Monoclinic Hf5Te8 from first principles

The starting structure is a guess, made by putting other elements into another crystal's structure, and relaxing or resizing it with learned potentials.

The geometry is from r2SCAN (VASP, 450 eV cutoff) under symmetry constraints. Values from PBEsol (GPAW) and the machine-learned potential MACE-MPA-0 follow a separate relaxation.

Computing times, on virtual CPUs of a shared Intel Xeon server
Method | k-points | One run
r2SCAN (VASP) | 5×5×5 | not given
r2SCAN (GPAW) | 5×5×5 | 8 min on 8 CPUs
PBEsol (GPAW) | 5×5×5 | 3.2 min on 8 CPUs
OFR2 (VASP) | 5×5×5 | not given
MACE-MPA-0 | n/a | under 1 s on 1 CPU
One run is the wall time to compute the 13-atom cell from scratch, at fixed geometry with those k-points, plus any analysis of its bands, orbitals and charges, which differs between methods.

The density of states is a broadened average over interpolated bands, and can be 20% or more from the value at the Fermi level itself.

{"space_group": "C2/m (No. 12)", "abc_angstrom": [13.295, 8.072, 9.596], "angles": [90, 133.45, 90], "sites": [["Te", "4i", 0.0433, 0, 0.3392], ["Te", "4i", 0.5484, 0, 0.3291], ["Te", "8j", 0.2046, 0.2593, 0.1721], ["Hf", "2a", 0, 0, 0], ["Hf", "4h", 0, 0.2708, 0.5], ["Hf", "4i", 0.2516, 0, 0.016]]}

Method | Formation energy (eV/atom) | Volume per atom (Å³) | Bulk modulus (GPa) | Density of states within 0.4 eV of E_F (states/eV per atom)
r2SCAN | −0.932 | 28.75 | n/a | 0.45
PBEsol | −0.807 | 27.26 | n/a | 0.45
MACE-MPA-0 | −0.824 | 29.01 | 48 | n/a

It has no band gap in r2SCAN, and the states at the Fermi level are mainly Hf d.

At 0 K, MACE-MPA-0 finds no imaginary vibration in a supercell of 52 atoms.